Relaxed structures: Fm-3m NaF(100) on I41/amd ScVO4(110)

6 cells of NaF(100) on 2 of ScVO4(110), with [011] along [001]; the film is strained by −0.6% and −4.8% in the plane and +1.1% along its normal. The learned potential PET-MAD placed the film on the substrate, for up to three pairs of terminations. DFT then relaxed up to 6 Å on each side of the interface, with the rest of the substrate held and the rest of the film rigid, and the same atoms of each slab alone.

The interface (48 F, 48 Na, 64 O, 16 Sc and 16 V atoms), relaxed in r2SCAN+rVV10:
192
Lattice="3.2922 5.1561 0 -8.0754 5.1561 0 0 0 50.4" pbc="T T F"
O -1.333 1.105 6.671
O -1.035 4.062 6.668
O -3.725 6.261 6.671
O -3.426 9.218 6.668
V -1.192 2.584 7.506
V -3.584 7.74 7.506
Sc -5.231 5.165 7.763
Sc 0.453 5.165 7.763
O -2.611 2.284 8.475
O 0.211 2.877 8.492
O -5.003 7.44 8.475
O -2.18 8.033 8.492
O -3.781 4.738 9.128
O 1.903 4.738 9.128
O -6.685 5.58 9.126
O -1.001 5.58 9.126
V 0.002 0.001 10.031
Sc -4.035 2.58 9.976
V -2.39 5.157 10.031
Sc -6.427 7.736 9.976
O -2.193 3.754 10.948
O -4.584 8.91 10.948
O -0.193 1.397 10.958
O -2.585 6.553 10.958
O -5.047 3.737 11.491
O 0.637 3.737 11.491
O -5.417 6.574 11.487
O 0.267 6.574 11.487
Sc -1.196 2.578 12.415
V -5.234 5.156 12.415
V 0.45 5.156 12.415
Sc -3.587 7.734 12.415
O -6.602 4.733 13.341
O -0.918 4.733 13.341
O -3.865 5.579 13.341
O 1.818 5.579 13.341
O 0.278 2.155 13.885
O -2.67 3.001 13.885
O -2.114 7.311 13.885
O -5.061 8.157 13.885
Sc 0 0 14.811
V -4.038 2.578 14.811
V 1.646 2.578 14.811
Sc -2.392 5.156 14.811
O -4.229 3.997 15.736
O 1.454 3.997 15.736
O -6.237 6.315 15.736
O -0.554 6.315 15.736
O -1.004 1.159 16.281
O -1.388 3.997 16.281
O -3.396 6.315 16.281
O -3.779 9.153 16.281
V -1.196 2.578 17.206
Sc -5.234 5.156 17.206
Sc 0.45 5.156 17.206
V -3.587 7.734 17.206
O -2.564 2.155 18.131
O 0.172 3.001 18.131
O -4.955 7.311 18.131
O -2.219 8.157 18.131
O -3.76 4.733 18.676
O 1.924 4.733 18.676
O -6.707 5.579 18.676
O -1.023 5.579 18.676
V 0 0 19.601
Sc -4.038 2.578 19.601
Sc 1.646 2.578 19.601
V -2.392 5.156 19.601
O -0.203 1.428 20.498
O -2.235 3.732 20.514
O -2.601 6.565 20.524
O -4.603 8.89 20.539
O 0.653 3.849 20.929
O -5.074 3.751 21.026
O -5.479 6.565 21.132
O 0.275 6.61 21.158
Sc -1.243 2.608 21.969
V -5.316 5.098 22.004
V 0.521 5.143 22.006
Sc -3.674 7.655 22.015
O -0.902 4.734 22.849
O -6.661 4.588 22.947
O -3.921 5.452 22.898
O 1.901 5.519 22.96
O 0.425 2.404 23.114
O -2.153 7.16 23.344
O -2.511 3.015 23.602
O -4.951 7.859 23.742
Sc -2.382 5.133 24.257
V -0.762 7.637 24.28
V 1.496 2.467 24.371
Sc -4.824 9.882 24.451
O -4.395 3.839 25.144
O 1.41 3.933 25.194
O -0.665 6.23 25.192
O -6.986 6.242 25.311
F -2.811 5.372 26.337
F -4.255 9.216 26.406
Na -5.384 4.845 26.836
Na -3.525 7.323 27.34
Na -2.583 3.094 27.404
Na -0.764 5.744 27.404
Na 0.207 1.472 27.466
Na 1.744 3.924 27.474
F -0.448 3.57 27.62
F 1.397 6.116 27.613
F -5.649 6.883 27.688
F -1.463 7.94 27.707
F 0.193 1.349 29.836
F -2.531 3.14 29.847
Na -0.349 3.531 29.842
F 1.86 3.962 29.831
F -0.911 5.687 29.83
Na 1.289 6.127 29.836
F -3.56 7.393 29.815
Na -5.718 6.951 29.88
Na -1.4 7.852 29.881
F -5.212 4.825 29.968
Na -3.068 5.256 29.983
Na -4.054 9.533 29.977
Na 0.177 1.388 32.181
Na -2.514 3.1 32.184
F -0.346 3.533 32.171
Na 1.816 3.965 32.182
Na -5.207 4.822 32.23
F -3.033 5.255 32.222
Na -0.862 5.681 32.18
F 1.302 6.112 32.17
F -5.728 6.977 32.196
Na -3.559 7.399 32.202
F -1.393 7.825 32.199
F -4.089 9.545 32.218
F 0.178 1.385 34.508
F -2.514 3.103 34.508
Na -0.345 3.533 34.508
F 1.824 3.963 34.508
F -5.206 4.822 34.508
Na -3.037 5.252 34.508
F -0.868 5.682 34.508
Na 1.301 6.111 34.508
Na -5.729 6.971 34.508
F -3.56 7.4 34.508
Na -1.391 7.83 34.508
Na -4.083 9.549 34.508
Na 0.178 1.385 36.806
Na -2.514 3.103 36.806
F -0.345 3.533 36.806
Na 1.824 3.963 36.806
Na -5.206 4.822 36.806
F -3.037 5.252 36.806
Na -0.868 5.682 36.806
F 1.301 6.111 36.806
F -5.729 6.971 36.806
Na -3.56 7.4 36.806
F -1.391 7.83 36.806
F -4.083 9.549 36.806
F 0.178 1.385 39.104
F -2.514 3.103 39.104
Na -0.345 3.533 39.104
F 1.824 3.963 39.104
F -5.206 4.822 39.104
Na -3.037 5.252 39.104
F -0.868 5.682 39.104
Na 1.301 6.111 39.104
Na -5.729 6.971 39.104
F -3.56 7.4 39.104
Na -1.391 7.83 39.104
Na -4.083 9.549 39.104
Na 0.183 1.389 41.419
Na -2.509 3.107 41.419
F -0.338 3.538 41.41
Na 1.829 3.967 41.419
Na -5.2 4.826 41.419
F -3.03 5.257 41.41
Na -0.862 5.686 41.419
F 1.308 6.116 41.41
F -5.722 6.975 41.41
Na -3.554 7.404 41.419
F -1.384 7.835 41.41
F -4.076 9.553 41.41
Na -0.345 3.531 43.711
Na -3.037 5.25 43.711
Na 1.301 6.109 43.711
Na -5.729 6.969 43.711
Na -1.391 7.828 43.711
Na -4.083 9.547 43.711
F 0.178 1.383 43.752
F -2.513 3.102 43.752
F 1.825 3.962 43.752
F -5.205 4.821 43.752
F -0.867 5.68 43.752
F -3.559 7.399 43.752

The strained slab of Fm-3m NaF(100) alone (48 F and 48 Na atoms), relaxed in r2SCAN+rVV10:
96
Lattice="3.2922 5.1561 0 -8.0754 5.1561 0 0 0 30.24" pbc="T T F"
Na 0.187 1.384 7.05
F -0.336 3.532 7.036
F -3.028 5.251 7.033
F 1.31 6.11 7.035
F -5.72 6.969 7.035
Na -3.551 7.399 7.049
F -1.382 7.829 7.037
F -4.074 9.548 7.034
Na -2.505 3.102 7.051
Na 1.833 3.961 7.052
Na -5.197 4.821 7.052
Na -0.859 5.681 7.052
F 0.186 1.385 9.358
F -2.506 3.104 9.358
Na -0.337 3.532 9.355
F 1.832 3.963 9.358
F -5.198 4.822 9.358
Na -3.03 5.252 9.351
F -0.86 5.681 9.358
Na 1.309 6.112 9.352
Na -5.722 6.971 9.355
F -3.552 7.401 9.358
Na -1.383 7.829 9.358
Na -4.075 9.549 9.353
Na 0.186 1.387 11.669
Na -2.506 3.105 11.67
F -0.336 3.535 11.67
Na 1.833 3.965 11.67
Na -5.197 4.824 11.668
F -3.028 5.254 11.669
Na -0.859 5.682 11.67
F 1.31 6.113 11.669
F -5.72 6.972 11.669
Na -3.552 7.402 11.67
F -1.382 7.831 11.67
F -4.074 9.55 11.669
F 0.187 1.388 13.98
F -2.505 3.107 13.98
Na -0.336 3.536 13.98
F 1.833 3.966 13.98
F -5.197 4.825 13.98
Na -3.028 5.255 13.98
F -0.859 5.685 13.98
Na 1.31 6.114 13.98
Na -5.72 6.974 13.98
F -3.551 7.404 13.98
Na -1.382 7.833 13.98
Na -4.074 9.552 13.98
Na 0.187 1.388 16.278
Na -2.505 3.107 16.278
F -0.336 3.536 16.278
Na 1.833 3.966 16.278
Na -5.197 4.825 16.278
F -3.028 5.255 16.278
Na -0.859 5.685 16.278
F 1.31 6.114 16.278
F -5.72 6.974 16.278
Na -3.551 7.404 16.278
F -1.382 7.833 16.278
F -4.074 9.552 16.278
F 0.187 1.388 18.576
F -2.505 3.107 18.576
Na -0.336 3.536 18.576
F 1.833 3.966 18.576
F -5.197 4.825 18.576
Na -3.028 5.255 18.576
F -0.859 5.685 18.576
Na 1.31 6.114 18.576
Na -5.72 6.974 18.576
F -3.551 7.404 18.576
Na -1.382 7.833 18.576
Na -4.074 9.552 18.576
Na 0.192 1.392 20.891
Na -2.499 3.111 20.891
F -0.329 3.541 20.883
Na 1.838 3.97 20.891
Na -5.191 4.829 20.891
F -3.021 5.26 20.883
Na -0.853 5.689 20.891
F 1.317 6.119 20.883
F -5.713 6.979 20.883
Na -3.545 7.407 20.891
F -1.375 7.838 20.883
F -4.067 9.556 20.883
F 0.187 1.387 23.224
F -2.504 3.105 23.224
Na -0.336 3.534 23.184
F 1.834 3.965 23.224
F -5.196 4.824 23.224
Na -3.028 5.253 23.184
F -0.858 5.684 23.224
Na 1.31 6.112 23.184
Na -5.72 6.972 23.184
F -3.55 7.402 23.224
Na -1.382 7.831 23.184
Na -4.074 9.55 23.184
